Relaxed structures: amorphous SiO2/HfO2 with an oxide layer of 50% Ba and 50% Cs

Each slab has the added oxide between SiO2 below and HfO2 above. Learned potentials melted, quenched and relaxed it. DFT then relaxed only its middle, for up to 12 steps.

A slab (Ba4Cs4Hf24O102Si24), relaxed in r2SCAN:
158
Lattice="10.5 0 0 0 10.5 0 0 0 30" pbc="T T F"
O 4.816 9.271 5.148
O 5.303 1.534 5.274
O 2.946 6.941 5.371
O 7.318 10.379 5.359
O 1.127 8.597 5.462
O 5.71 4.229 5.575
Si 5.718 0.02 5.721
O 1.994 0.681 5.791
O 0.053 6.23 5.938
O 5.503 6.865 5.856
Si 4.252 7.87 5.864
O 3.381 3.003 6.122
O 7.854 5.862 6.074
Si 1.434 7.113 6.057
O 9.991 10.393 6.065
O 0.699 2.908 6.231
Si 5.011 2.874 6.156
O 8.59 2.023 6.348
Si 1.025 9.971 6.29
Si 8.499 0.38 6.371
Si 6.28 5.552 6.362
Si 2.096 2.129 6.547
Si 9.253 5.872 6.906
Si 9.8 2.844 7.078
O 5.594 0.103 7.345
O 3.852 8.416 7.33
O 9.397 4.352 7.444
O 5.571 2.79 7.7
O 1.685 7.072 7.676
O 1.512 9.627 7.82
O 8.112 10.235 7.814
O 6.005 5.307 7.963
O 2.183 1.842 8.152
O 9.069 6.907 8.169
Si 2.499 8.381 8.212
O 10.091 1.973 8.415
Si 6.66 10.375 8.526
Si 5.738 3.947 8.839
O 6.1 8.876 8.985
Si 1.067 2.203 9.245
O 4.479 4.412 9.749
Si 9.073 6.973 9.824
O 2.567 8.282 9.799
O 6.899 0.658 9.914
O 6.894 3.483 9.857
O 1.258 3.66 9.853
O 10.39 7.885 10.258
O 1.275 1.093 10.393
Si 6.149 8.159 10.432
O 9.073 5.533 10.512
O 1.513 5.935 10.51
O 7.783 7.798 10.491
Si 1.459 7.487 10.725
O 5.23 6.839 10.768
Ba 9.561 10.355 10.823
Si 4.622 5.311 11.12
Si 1.704 4.42 11.301
Si 6.535 0.374 11.535
Si 6.794 3.384 11.488
O 5.722 9.404 11.457
O 6.076 1.935 11.899
O 3.232 5.119 11.898
Si 1.383 1.525 12.035
O 5.792 4.567 12.004
O 2.22 2.915 12.066
O 8.259 3.637 12.104
Si 9.256 5 12.08
O 0.329 4.566 12.249
O 1.778 8.076 12.186
O 7.738 0.036 12.486
O 10.392 1.549 12.509
O 2.203 0.228 12.654
O 8.855 6.038 13.196
Si 1.613 9.302 13.274
O 0.026 9.335 13.628
Ba 7.748 8.312 14.056
Cs 4.225 2.62 14.279
O 2.283 8.974 14.696
Cs 8.796 2.058 14.822
Cs 1.07 5.925 14.88
Hf 0.396 9.475 15.777
O 6.062 9.654 15.81
O 8.935 9.691 15.79
O 1.099 0.612 16.407
Ba 3.658 10.246 16.897
O 4.314 2.136 16.977
O 0.74 7.935 16.956
Hf 7.431 9.755 17.131
O 7.73 7.66 17.345
O 7.829 1.209 17.655
Cs 4.49 6.785 17.765
Ba 0.862 2.314 18.4
Hf 4.33 2.602 18.836
O 2.835 3.931 18.827
O 6.064 3.829 18.914
O 2.419 9.071 18.901
O 6.43 9.175 18.91
O 9.181 3.602 18.962
Hf 0.817 7.858 18.98
O 9.505 9.172 18.955
Hf 7.555 2.373 19.236
O 3.1 1.104 19.337
Hf 8.039 7.674 19.278
O 1.914 6.337 19.385
O 9.77 6.561 19.571
O 5.743 1.36 19.723
O 7.438 6.054 20.261
O 0.694 0.848 20.453
O 8.07 0.904 20.532
Hf 9.38 4.813 20.523
Hf 2.659 4.947 20.539
O 4.393 6.074 20.475
Hf 2.477 10.17 20.538
Hf 6.166 10.163 20.624
Hf 5.894 4.866 20.692
Hf 9.646 10.207 20.697
O 0.739 4.069 20.984
O 0.791 8.796 21.034
O 4.272 3.536 21.092
O 7.733 3.611 21.125
O 7.825 8.842 21.1
O 4.337 9.375 21.058
O 2.542 4.846 22.748
O 2.54 10.096 22.74
O 6.036 10.092 22.742
O 9.541 10.091 22.746
O 6.038 4.842 22.751
O 9.537 4.842 22.75
O 2.535 2.319 22.943
O 6.037 2.318 22.942
O 9.541 2.315 22.941
O 2.536 7.57 22.945
O 6.039 7.565 22.941
O 9.538 7.566 22.937
Hf 0.788 3.43 23.235
Hf 4.287 3.432 23.235
Hf 7.79 3.432 23.233
Hf 0.787 8.682 23.227
Hf 4.289 8.68 23.228
Hf 7.787 8.681 23.227
Hf 2.537 0.843 24.327
Hf 6.036 0.845 24.326
Hf 9.538 0.845 24.328
Hf 2.537 6.096 24.332
Hf 6.039 6.094 24.332
Hf 9.538 6.098 24.33
O 0.794 4.802 24.704
O 4.288 4.799 24.71
O 7.79 4.802 24.706
O 0.795 10.05 24.7
O 4.289 10.05 24.7
O 7.781 10.053 24.698
O 0.786 1.99 24.761
O 4.284 1.99 24.756
O 7.789 1.992 24.753
O 0.783 7.243 24.754
O 4.289 7.239 24.754
O 7.789 7.243 24.754

A slab (Ba4Cs4Hf24O102Si24), relaxed in r2SCAN:
158
Lattice="10.5 0 0 0 10.5 0 0 0 30" pbc="T T F"
O 3.835 1.949 5.202
O 5.42 7.312 5.2
O 4.566 9.791 5.284
O 4.214 4.76 5.449
O 7.179 9.641 5.362
O 2.009 0.063 5.635
O 2.869 7.014 5.739
O 0.617 8.298 5.692
O 9.753 10.49 5.694
Si 3.579 0.453 5.845
O 0.619 5.64 5.828
Si 5.799 8.831 5.767
Si 4.319 6.324 5.944
Si 3.627 3.347 6.048
O 7.817 1.751 6.051
Si 8.202 0.136 6.174
O 2.006 3.444 6.225
Si 0.658 9.84 6.19
O 9.778 3.491 6.336
Si 1.352 7.005 6.288
Si 0.667 4.243 6.658
Si 8.435 2.931 7.036
O 3.978 0.544 7.423
O 4.425 3.103 7.443
O 5.976 8.555 7.36
O 4.625 6.351 7.547
O 7.401 4.099 7.559
O 0.725 9.852 7.799
O 8.092 10.269 7.768
O 1.272 7.04 7.921
Si 4.677 1.736 8.282
O 0.771 4.534 8.256
O 8.822 2.155 8.402
Si 5.634 7.336 8.373
O 6.238 1.427 8.606
Si 7.788 0.97 8.817
O 6.863 6.361 8.822
Si 7.154 4.737 9.076
Si 0.949 5.934 9.074
Si 0.891 9.71 9.385
O 3.769 1.817 9.589
O 4.89 8.102 9.62
O 2.344 9.039 9.668
O 10.076 6.346 9.819
O 8.485 4.172 9.896
O 5.981 4.061 10.009
O 10.1 8.941 9.968
O 0.847 0.657 10.107
O 2.102 5.896 10.215
O 8.14 1.135 10.396
Si 3.694 8.759 10.52
Si 8.627 2.738 10.73
Si 9.892 7.603 10.888
Si 3.835 1.337 11.109
O 10.199 2.695 11.216
O 4.128 10.219 11.185
Si 0.797 1.459 11.5
Si 5.991 3.577 11.627
Si 2.112 6.619 11.72
O 3.355 7.711 11.712
O 2.402 1.815 11.78
O 5.052 2.17 11.784
O 8.636 7.448 11.803
O 0.752 7.524 11.812
O 7.557 3.059 11.923
O 5.477 4.619 12.658
O 0.227 0.673 12.782
Ba 9.715 5.028 12.917
O 2.038 5.594 12.916
Cs 7.518 9.989 12.902
Ba 3.436 3.642 13.839
Si 0.074 1.404 14.31
O 0.904 2.79 14.282
O 8.965 1.766 14.42
O 8.531 4.384 14.895
Cs 2.914 9.118 15.297
O 3.96 1.667 15.365
O 0.468 0.377 15.466
Si 8.378 2.905 15.487
O 6.848 2.443 15.771
Cs 6.328 5.853 16.168
Cs 0.877 5.671 16.265
Hf 5.255 1.704 16.758
O 9.252 2.826 16.887
O 3.667 6.579 16.913
Ba 1.683 2.127 16.976
O 4.66 10.429 17.459
O 9.731 7.287 17.633
O 4.356 3.155 17.703
Ba 9.547 9.94 17.924
O 1.656 0.128 18.459
O 7.253 1.69 18.673
Hf 8.794 3.097 18.849
O 7.562 4.886 18.8
Hf 3.524 6.636 18.786
O 2.29 4.87 18.934
O 2.235 8.213 18.894
O 7.704 8.266 19.008
Hf 3.609 9.931 19.075
Hf 8.873 6.555 19.159
O 10.376 2.027 19.336
O 10.04 4.699 19.294
O 4.801 8.089 19.43
O 3.234 1.5 19.541
Hf 3.73 3.43 19.585
O 4.826 5.278 19.695
Hf 1.307 1.072 20.341
O 5.278 10.362 20.267
O 0.003 9.96 20.422
Hf 6.575 1.316 20.535
Hf 6.473 8.575 20.475
Hf 6.513 4.739 20.553
Hf 1.072 5.045 20.554
O 10.324 6.842 20.564
Hf 1.144 8.386 20.6
O 5.327 2.986 20.709
O 7.891 3.122 20.912
O 2.115 3.23 20.984
O 2.403 6.56 21.01
O 7.408 6.577 20.976
O 2.561 9.935 21.027
O 7.682 10.169 21.055
O 1.257 1.342 22.669
O 6.502 1.358 22.668
O 1.26 4.845 22.67
O 6.505 4.848 22.668
O 6.504 8.345 22.661
O 1.254 8.351 22.664
O 3.781 1.352 22.867
O 9.03 1.351 22.863
O 3.784 4.849 22.864
O 9.036 4.846 22.857
O 9.027 8.347 22.867
O 3.781 8.35 22.856
Hf 2.668 6.6 23.148
Hf 7.917 6.595 23.149
Hf 2.665 10.099 23.15
Hf 7.918 10.1 23.149
Hf 2.668 3.1 23.155
Hf 7.914 3.1 23.153
Hf 0.004 8.346 24.249
Hf 5.252 8.349 24.244
Hf 0.002 1.347 24.251
Hf 5.252 1.351 24.254
Hf 0.001 4.846 24.251
Hf 5.253 4.85 24.253
O 1.295 3.095 24.625
O 6.546 3.102 24.628
O 1.295 6.602 24.617
O 6.545 6.6 24.62
O 1.295 10.095 24.623
O 6.544 10.101 24.616
O 4.104 3.103 24.684
O 9.354 3.1 24.679
O 4.105 6.603 24.674
O 9.355 6.593 24.677
O 4.104 10.098 24.675
O 9.355 10.1 24.677

A slab (Ba4Cs4Hf24O102Si24), relaxed in r2SCAN:
158
Lattice="10.5 0 0 0 10.5 0 0 0 30" pbc="T T F"
O 3.696 0.195 5.21
O 1.957 2.213 5.247
O 0.95 10.071 5.297
O 6.264 9.827 5.41
O 7.103 7.134 5.583
O 8.821 9.131 5.593
Si 2.177 0.62 5.67
O 6.562 4.452 5.678
O 9.173 5.46 5.674
O 1.336 4.87 5.764
O 0.394 7.495 5.925
O 3.919 3.954 6.022
Si 7.304 8.705 6.038
Si 5.102 0.3 6.066
Si 2.313 3.588 6.114
Si 7.601 5.665 6.12
Si 10.387 9.056 6.081
O 5.554 1.892 6.186
Si 0.138 5.901 6.274
Si 5.445 3.518 6.48
O 2.238 0.575 7.278
O 10.259 9.547 7.623
O 4.855 10.169 7.551
O 2.057 3.175 7.661
O 7.612 5.646 7.743
O 6.982 8.707 7.651
O 0.058 5.784 7.889
O 5.776 3.847 8.07
Si 1.889 1.726 8.346
Si 5.565 8.991 8.416
O 4.657 7.613 8.456
O 0.335 1.472 8.742
Si 6.919 4.729 8.874
O 2.105 7.134 8.941
Si 10.296 10.442 8.952
Si 0.795 6.208 9.236
O 7.988 3.625 9.448
O 3.006 1.52 9.467
Si 3.573 7.2 9.651
O 8.886 10.333 9.725
O 5.722 9.622 9.896
O 1.309 4.847 10.008
O 6.492 5.638 10.122
O 10.224 7.038 10.096
O 0.904 9.911 10.092
O 6.349 1.745 10.199
O 3.748 5.715 10.327
Si 7.581 2.682 10.708
Si 5.869 0.367 10.914
O 3.577 8.179 10.94
Si 3.203 1.762 11.027
Si 2.615 4.763 10.973
O 3.375 3.353 11.244
O 8.686 1.719 11.338
Si 8.687 10.404 11.382
Si 9.534 7.25 11.542
O 4.44 0.871 11.575
Si 1.055 10.398 11.641
Si 7.002 5.425 11.674
O 8.731 8.636 11.655
O 1.809 1.371 11.772
O 8.537 5.994 11.83
O 7.125 3.769 11.875
O 7.072 10.427 11.939
O 10.096 0.057 12.303
O 2.009 5.082 12.451
Si 3.36 8.539 12.533
O 2.005 9.473 12.527
O 0.222 7.087 12.645
O 6.054 6.09 12.722
Cs 10.169 3.13 13.346
O 4.565 9.172 13.304
Si 1.448 6.33 13.384
O 2.776 7.279 13.437
Cs 4.668 4.115 13.938
Ba 6.845 8.154 13.99
O 1.08 5.807 14.835
Cs 2.917 0.463 15.277
O 9.019 8.432 15.742
O 5.363 7.114 15.782
O 7.514 5.043 16.056
O 0.205 0.86 16.302
Cs 7.577 2.182 16.348
Ba 2.951 7.295 16.343
Ba 9.678 5.995 16.648
O 4.104 4.788 16.757
Hf 5.994 5.769 16.988
Hf 9.829 9.433 17.151
O 4.967 1.693 17.559
O 1.244 9.14 17.598
O 3.773 9.317 17.912
Hf 0.346 1.61 18.078
Hf 4.04 3.443 18.133
O 2.351 2.195 18.231
O 9.085 0.459 18.257
O 9.895 3.357 18.427
O 5.984 4.038 18.511
O 6.383 6.932 18.518
O 9.547 7.904 18.531
Hf 4.857 0.099 18.755
O 2.518 7.125 18.949
Hf 2.16 9.173 19.39
O 6.301 9.597 19.548
O 2.869 4.24 19.619
O 1.028 0.544 19.708
O 3.476 0.254 20.13
O 8.274 5.501 20.187
Hf 9.696 4.044 20.281
Hf 9.662 7.155 20.338
Hf 6.05 7.664 20.265
Hf 2.5 2.046 20.378
Hf 6.212 4.18 20.439
O 0.496 5.597 20.355
O 4.942 5.715 20.542
Hf 2.859 6.074 20.492
Ba 8.392 0.283 20.605
O 4.628 2.847 20.747
O 0.86 8.302 20.847
O 7.921 3.022 20.905
O 4.155 8.115 20.878
O 0.791 2.91 20.968
O 7.954 8.152 20.977
O 2.637 1.591 22.562
O 6.142 1.591 22.563
O 9.64 1.59 22.564
O 2.645 6.841 22.563
O 6.146 6.841 22.559
O 9.642 6.84 22.561
O 2.646 4.118 22.763
O 6.148 4.119 22.76
O 9.645 4.119 22.761
O 2.645 9.37 22.757
O 6.143 9.368 22.754
O 9.645 9.368 22.757
Hf 0.894 3.006 23.048
Hf 4.397 3.008 23.047
Hf 7.895 3.006 23.049
Hf 0.895 8.257 23.044
Hf 4.394 8.257 23.042
Hf 7.894 8.256 23.042
Hf 2.643 0.344 24.147
Hf 6.143 0.341 24.146
Hf 9.643 0.343 24.147
Hf 2.646 5.592 24.149
Hf 6.148 5.596 24.147
Hf 9.645 5.592 24.149
O 0.892 1.638 24.521
O 4.391 1.639 24.519
O 7.893 1.639 24.523
O 0.896 6.888 24.517
O 4.397 6.889 24.516
O 7.894 6.892 24.52
O 0.894 4.446 24.576
O 4.398 4.449 24.573
O 7.896 4.449 24.573
O 0.894 9.697 24.569
O 4.394 9.697 24.57
O 7.892 9.698 24.566

A slab (Ba4Cs4Hf24O102Si24), relaxed in r2SCAN:
158
Lattice="10.5 0 0 0 10.5 0 0 0 30" pbc="T T F"
O 6.327 1.685 5.238
O 8.274 3.358 5.157
O 5.627 4.313 5.472
O 10.084 5.055 5.566
O 4.597 10.316 5.598
O 1.891 0.118 5.697
Si 6.782 3.162 5.728
O 0.167 2.249 5.871
Si 9.652 3.538 6.013
O 1.067 7.062 6.019
O 9.02 7.674 6.038
O 9.786 10.264 5.998
O 7.184 9.766 6.1
Si 5.993 0.391 6.166
O 3.271 8.268 6.238
O 3.303 5.57 6.313
Si 3.222 9.884 6.318
Si 0.534 0.724 6.4
Si 10.114 6.482 6.376
Si 8.67 9.215 6.529
Si 4.653 4.762 6.738
Si 2.508 6.942 6.73
O 6.888 3.154 7.357
O 4.352 3.371 7.574
O 9.363 3.619 7.596
O 5.704 0.952 7.69
O 5.41 5.811 7.703
O 3.261 10.345 7.87
O 0.81 0.624 8.03
O 9.987 6.098 7.968
Si 5.638 2.513 8.163
O 8.748 9.251 8.15
O 2.224 7.022 8.323
Si 9.175 4.836 8.634
O 6.569 7.898 8.648
Si 2.168 0.381 8.92
O 7.698 5.417 8.899
Si 6.348 6.304 8.903
Si 7.758 8.805 9.372
O 2.788 1.617 9.687
O 5.35 2.563 9.76
Si 2.027 7.824 9.768
O 1.811 9.475 9.753
O 7.067 10.233 9.888
O 9.916 4.387 9.972
O 5.664 5.892 10.29
Si 4.108 1.875 10.618
O 8.556 8.216 10.578
O 0.753 7.358 10.702
O 3.326 7.494 10.713
O 4.742 0.438 11.062
Si 6.311 0.104 11.254
Si 10.223 4.122 11.523
Ba 9.963 10.193 11.514
O 1.202 3.615 11.769
Si 5.838 5.453 11.82
O 7.112 1.379 11.901
O 3.601 2.658 11.897
O 9.079 3.064 11.998
O 6.574 4.039 12.049
Si 3.484 6.917 12.224
O 1.41 1.065 12.261
O 4.283 5.504 12.344
O 10.098 5.53 12.337
Si 0.44 6.912 12.259
O 6.402 9.382 12.293
Si 7.556 2.823 12.505
Si 2.07 2.497 12.647
O 6.646 6.648 12.583
O 1.991 6.806 12.876
O 4.428 7.914 13.147
O 10.083 7.911 13.204
Si 6.093 8.067 13.183
O 7.613 2.708 14.103
O 2.29 2.776 14.184
Cs 3.052 10.312 14.197
O 6.832 8.304 14.577
Hf 8.81 7.391 14.845
O 7.668 5.75 15.387
Hf 8.082 3.876 15.653
Cs 3.005 6.274 15.658
O 9.072 8.939 15.971
O 10.145 6.637 16.119
O 9.893 3.932 16.25
Ba 7.093 0.047 16.612
O 1.482 9.3 16.551
Cs 3.63 2.776 16.805
O 7.28 2.706 17.01
O 4.577 10.386 16.962
Cs 0.075 1.449 17.532
Hf 10.4 8.244 17.503
Hf 10.434 5.188 17.773
Hf 3.002 9.609 17.825
O 1.359 6.638 17.901
O 3.792 7.9 18.419
O 1.332 3.918 18.578
O 8.897 9.242 18.579
O 9.227 6.545 18.734
O 5.485 3.738 18.828
Ba 6.676 7.535 18.841
O 8.932 4.058 18.999
O 1.21 8.877 19.035
Hf 7.295 2.904 19.082
O 2.696 0.476 19.291
O 7.421 0.951 19.329
Hf 2.316 7.205 19.722
O 3.42 5.598 20.19
O 10.292 0.794 20.355
O 6.981 5.661 20.446
O 0.659 5.972 20.398
Hf 8.689 9.991 20.441
Hf 1.697 4.184 20.514
Ba 5.011 0.69 20.56
Hf 5.18 4.594 20.599
Hf 9.108 5.324 20.598
Hf 1.329 10.12 20.641
O 7 8.934 20.92
O 6.643 3.098 21.049
O 2.982 8.624 21.028
O 3.469 3.219 21.066
O 10.318 3.677 21.114
O 10.269 8.786 21.12
O 1.599 4.678 22.705
O 5.101 4.682 22.706
O 8.592 4.683 22.707
O 1.599 9.927 22.7
O 5.1 9.93 22.701
O 8.591 9.931 22.701
O 1.602 2.152 22.895
O 5.104 2.154 22.901
O 8.602 2.155 22.899
O 1.602 7.401 22.897
O 5.102 7.403 22.901
O 8.601 7.404 22.899
Hf 3.352 3.267 23.187
Hf 6.852 3.272 23.19
Hf 10.352 3.267 23.187
Hf 3.353 8.516 23.184
Hf 6.851 8.521 23.187
Hf 10.352 8.515 23.183
Hf 1.602 0.679 24.283
Hf 5.103 0.681 24.287
Hf 8.601 0.682 24.285
Hf 1.602 5.93 24.287
Hf 5.103 5.931 24.291
Hf 8.6 5.932 24.29
O 3.351 1.826 24.713
O 6.853 1.829 24.713
O 10.353 1.827 24.712
O 3.352 4.636 24.66
O 6.849 4.638 24.668
O 10.351 4.636 24.658
O 3.351 7.078 24.714
O 6.853 7.08 24.715
O 10.352 7.078 24.713
O 3.351 9.885 24.655
O 6.85 9.887 24.663
O 10.349 9.886 24.653

A slab (Ba4Cs4Hf24O102Si24), relaxed in r2SCAN:
158
Lattice="10.5 0 0 0 10.5 0 0 0 31" pbc="T T F"
O 10.432 10.447 5.476
O 2.629 0.649 5.577
O 0.204 5.222 5.574
O 7.85 9.579 5.599
O 2.8 4.302 5.693
O 0.784 2.546 5.754
O 5.471 4.987 5.805
O 8.093 5.905 5.765
O 9.876 7.841 5.927
O 6.049 7.687 5.958
O 5.212 10.276 5.973
Si 1.084 0.961 6.057
Si 1.238 4.073 6.155
Si 9.383 9.387 6.169
O 4.524 2.376 6.289
Si 6.55 6.152 6.272
Si 9.622 6.257 6.274
Si 4.026 0.804 6.445
Si 4.257 4.004 6.389
Si 6.425 9.243 6.357
O 1.032 0.646 7.645
O 1.184 4.244 7.767
O 9.28 9.691 7.774
O 4.113 4.438 7.946
O 6.723 6.075 7.866
O 9.85 6.064 7.893
O 3.598 0.367 7.978
O 6.734 9.429 7.959
Si 8.024 10.09 8.722
Si 2.177 0.593 8.767
O 7.815 1.216 8.813
Si 0.467 5.274 8.787
O 5.628 2.714 9.092
Si 4.635 3.964 9.398
Si 6.155 6.395 9.356
O 9.882 4.463 9.644
O 4.768 7.209 9.628
O 1.992 9.773 9.652
O 2.077 1.804 9.798
O 1.35 6.173 9.752
Si 6.97 2.062 9.907
O 5.738 4.971 10.045
O 7.306 7.163 10.156
O 8.342 9.489 10.187
O 3.352 3.828 10.409
O 8.188 2.872 10.688
Si 2.183 2.828 11.03
Si 9.522 3.77 11.011
O 6.321 1.155 11.069
Si 4.363 7.25 11.24
Si 7.75 8.329 11.184
Si 2.284 9.349 11.162
Si 1.506 6.643 11.307
O 0.589 3.189 11.403
O 3.774 8.777 11.384
O 1.189 8.214 11.458
O 3.045 6.332 11.635
O 8.85 7.565 12.108
O 6.736 9.229 12.114
O 8.918 4.749 12.17
O 2.123 0.003 12.262
O 5.454 6.896 12.305
O 2.896 2.354 12.423
O 0.532 5.989 12.392
Si 6.346 0.306 12.47
Si 9.449 6.185 12.822
O 4.742 0.399 12.923
Cs 5.656 4.105 13.043
Si 3.193 0.891 13.137
O 7.274 0.798 13.647
Cs 10.324 1.962 14.069
O 9.187 6.335 14.362
Ba 4.465 8.31 14.398
O 2.849 0.729 14.663
Ba 8.578 8.958 15.102
O 5.834 4.153 15.89
O 6.263 8.663 15.967
O 3.07 4.353 16.121
O 0.569 9.796 16.086
Ba 6.46 1.613 16.197
Cs 1.5 6.802 16.171
O 8.791 2.944 16.361
Hf 2.315 0.253 16.643
O 1.283 2.289 16.563
Ba 8.102 5.338 16.568
O 4.583 6.385 16.603
Si 4.555 4.731 16.695
O 3.572 9.138 16.69
O 3.934 1.269 17.406
O 9.209 7.801 17.424
O 8.769 0.345 17.467
Hf 10.039 2.076 17.598
Hf 5.259 8.018 17.61
Hf 2.289 3.686 17.938
Hf 10.324 9.391 18.01
O 4.421 4.004 18.183
O 6.698 6.665 18.286
O 0.964 0.641 18.42
O 1.53 8.61 18.629
O 1.851 5.451 18.728
O 6.43 1.749 18.814
O 0.341 3.43 18.789
O 6.6 9.236 18.811
Hf 4.453 1.611 19.217
Hf 8.184 7.502 19.337
Hf 7.868 0.434 19.412
O 2.699 2.479 19.581
O 4.228 7.984 19.553
O 9.388 5.993 19.728
O 9.161 9.286 19.69
O 9.364 1.684 19.787
O 4.115 10.424 20.154
Hf 2.462 8.953 20.271
Hf 0.803 1.932 20.434
Hf 0.707 5.566 20.369
Cs 6.38 4.489 20.516
Hf 5.642 8.95 20.637
O 1.626 7.274 21.007
O 1.535 0.149 21.066
O 6.824 0.135 21.096
O 7.078 7.55 21.087
O 1.225 3.787 21.18
O 0.185 5.661 22.644
O 5.329 9.067 22.587
O 0.174 1.89 22.701
O 5.375 5.869 22.741
O 2.681 9.045 22.843
O 5.493 2.08 22.9
O 2.759 5.583 22.902
O 0.235 8.982 22.878
O 2.699 1.927 22.988
Hf 6.685 0.24 23.136
Hf 1.859 3.791 23.13
Hf 1.652 7.246 23.148
Hf 1.57 0.242 23.213
O 7.954 5.284 23.192
Hf 6.895 7.11 23.319
O 7.93 9.136 23.363
O 8.004 1.652 23.788
Hf 6.806 3.589 24.278
Hf 4.169 9.018 24.257
Hf 9.533 5.47 24.376
Hf 4.288 5.719 24.411
Hf 9.591 8.811 24.414
Hf 4.221 1.832 24.51
Hf 9.766 2.132 24.509
O 3.445 3.796 24.58
O 5.464 0.055 24.706
O 0.529 3.795 24.655
O 0.339 7.222 24.718
O 3.025 7.336 24.747
O 5.517 7.548 24.693
O 2.914 0.179 24.819
O 8.399 7.162 24.837
O 10.437 0.207 24.862
O 8.616 3.742 25.218
O 5.977 5.075 25.198
O 5.746 2.522 25.518

A slab (Ba4Cs4Hf24O102Si24), relaxed in r2SCAN:
158
Lattice="10.5 0 0 0 10.5 0 0 0 30" pbc="T T F"
O 8.019 7.15 5.166
O 6.321 9.27 5.271
O 5.318 6.712 5.418
O 8.17 0.663 5.621
O 4.869 4.063 5.559
Si 6.573 7.713 5.744
O 5.598 1.404 5.793
O 0.346 6.641 5.813
O 3.066 2.214 5.971
Si 6.651 0.181 6.058
O 2.818 5.676 6.064
O 0.367 1.914 6.209
Si 4.449 5.534 6.159
Si 9.285 6.987 6.205
Si 4.62 2.615 6.291
O 8.524 3.012 6.39
Si 9.27 1.555 6.486
O 1.88 10.378 6.536
Si 1.857 1.486 6.768
Si 1.638 6.504 6.815
O 9.398 8.479 6.857
O 8.886 5.684 7.087
O 2.342 7.92 7.135
O 6.735 7.722 7.364
Si 8.494 4.187 7.503
O 6.513 10.289 7.656
O 9.37 0.597 7.81
O 4.791 5.529 7.754
Si 1.972 9.331 7.77
O 4.869 2.918 7.893
Si 9.541 9.507 8.113
O 7.057 4.287 8.203
O 1.124 5.967 8.281
O 2.27 1.735 8.356
O 9.59 3.572 8.531
Si 5.484 4.293 8.548
Si 6.81 8.898 8.474
O 0.569 9.319 8.606
O 3.149 9.835 8.762
O 8.332 9.078 9.094
Si 0.266 4.727 9.193
Si 2.749 0.766 9.598
O 5.944 8.562 9.797
O 1.304 3.787 9.991
O 5.093 4.647 10.05
O 4.12 1.382 10.227
O 9.962 5.629 10.266
O 1.781 0.333 10.752
Cs 8.483 1.96 10.999
Ba 2.518 8.244 11.011
Si 6.276 8.556 11.41
Si 5.647 4.453 11.555
O 7.203 4.896 11.597
Si 4.187 2.027 11.717
Si 1.426 3.634 11.665
O 5.585 2.869 11.781
Si 10.492 6.184 11.755
O 7.44 7.512 11.818
O 0.319 7.715 11.771
O 6.623 10.062 11.893
O 2.947 3.043 11.967
O 1.326 5.258 12.093
O 4.901 8.119 12.156
O 0.315 2.823 12.408
O 4.82 5.306 12.63
Si 7.726 6.092 12.583
O 9.292 5.856 12.817
O 4.485 0.912 12.857
Cs 0.494 0.083 13.296
Si 5.983 0.27 13.267
Si 4.375 8.414 13.742
O 2.852 8.773 13.669
O 7.014 1.247 13.913
O 6.929 5.994 13.986
Si 5.312 5.615 14.206
O 5.481 9.523 14.228
O 4.627 7.053 14.592
O 4.972 4.464 15.193
Cs 1.724 4.692 15.306
Ba 4.915 1.885 15.985
Ba 8.781 2.016 15.963
Cs 7.586 8.377 16.333
Ba 1.669 8.868 16.424
O 10.412 0.319 16.756
O 10.383 6.334 16.818
O 3.317 0.244 16.878
O 6.953 0.766 16.869
O 8.809 1.976 18.504
O 1.663 1.783 18.618
O 5.074 1.762 18.608
O 1.801 4.528 18.607
O 8.601 4.841 18.634
Hf 0.147 5.814 18.622
O 5.146 6.942 18.642
O 1.95 7.066 18.57
O 5.133 4.437 18.709
O 5.28 9.739 18.716
O 8.632 9.819 18.712
Hf 3.376 0.52 18.84
Hf 6.895 0.621 18.833
Hf 10.447 0.602 18.77
O 1.608 9.719 18.757
Hf 6.779 5.62 19.073
Hf 3.481 5.823 19.163
O 10.267 7.362 19.877
O 7.195 7.322 20.005
Hf 5.104 3.041 20.229
Hf 1.651 3.119 20.183
Hf 8.783 3.221 20.153
Hf 1.699 8.391 20.219
Hf 5.226 8.439 20.174
O 6.971 2.113 20.295
Hf 8.728 8.644 20.296
O 10.407 2.022 20.426
O 3.381 1.993 20.458
O 10.453 4.554 20.575
O 3.47 7.233 20.577
O 3.439 9.726 20.591
O 3.432 4.519 20.704
O 6.876 4.596 20.708
O 6.92 9.793 20.706
O 10.459 9.796 20.688
O 1.685 3.385 22.343
O 5.18 3.387 22.346
O 8.69 3.389 22.346
O 1.68 8.636 22.338
O 5.19 8.637 22.339
O 8.684 8.639 22.339
O 1.689 0.665 22.527
O 5.183 0.665 22.532
O 8.686 0.664 22.532
O 1.686 5.911 22.536
O 5.185 5.913 22.534
O 8.683 5.914 22.534
Hf 3.435 4.794 22.829
Hf 6.934 4.797 22.826
Hf 10.434 4.795 22.829
Hf 3.435 10.047 22.817
Hf 6.934 10.048 22.82
Hf 10.436 10.046 22.819
Hf 1.687 2.129 23.925
Hf 5.184 2.13 23.927
Hf 8.688 2.13 23.925
Hf 1.685 7.38 23.923
Hf 5.186 7.382 23.923
Hf 8.685 7.385 23.924
O 6.934 0.983 24.348
O 10.438 0.98 24.345
O 3.43 3.421 24.302
O 6.935 3.423 24.297
O 10.439 3.423 24.303
O 3.432 8.671 24.285
O 6.937 8.677 24.295
O 10.434 8.675 24.294
O 3.434 0.977 24.352
O 3.437 6.231 24.355
O 6.933 6.234 24.352
O 10.433 6.233 24.351
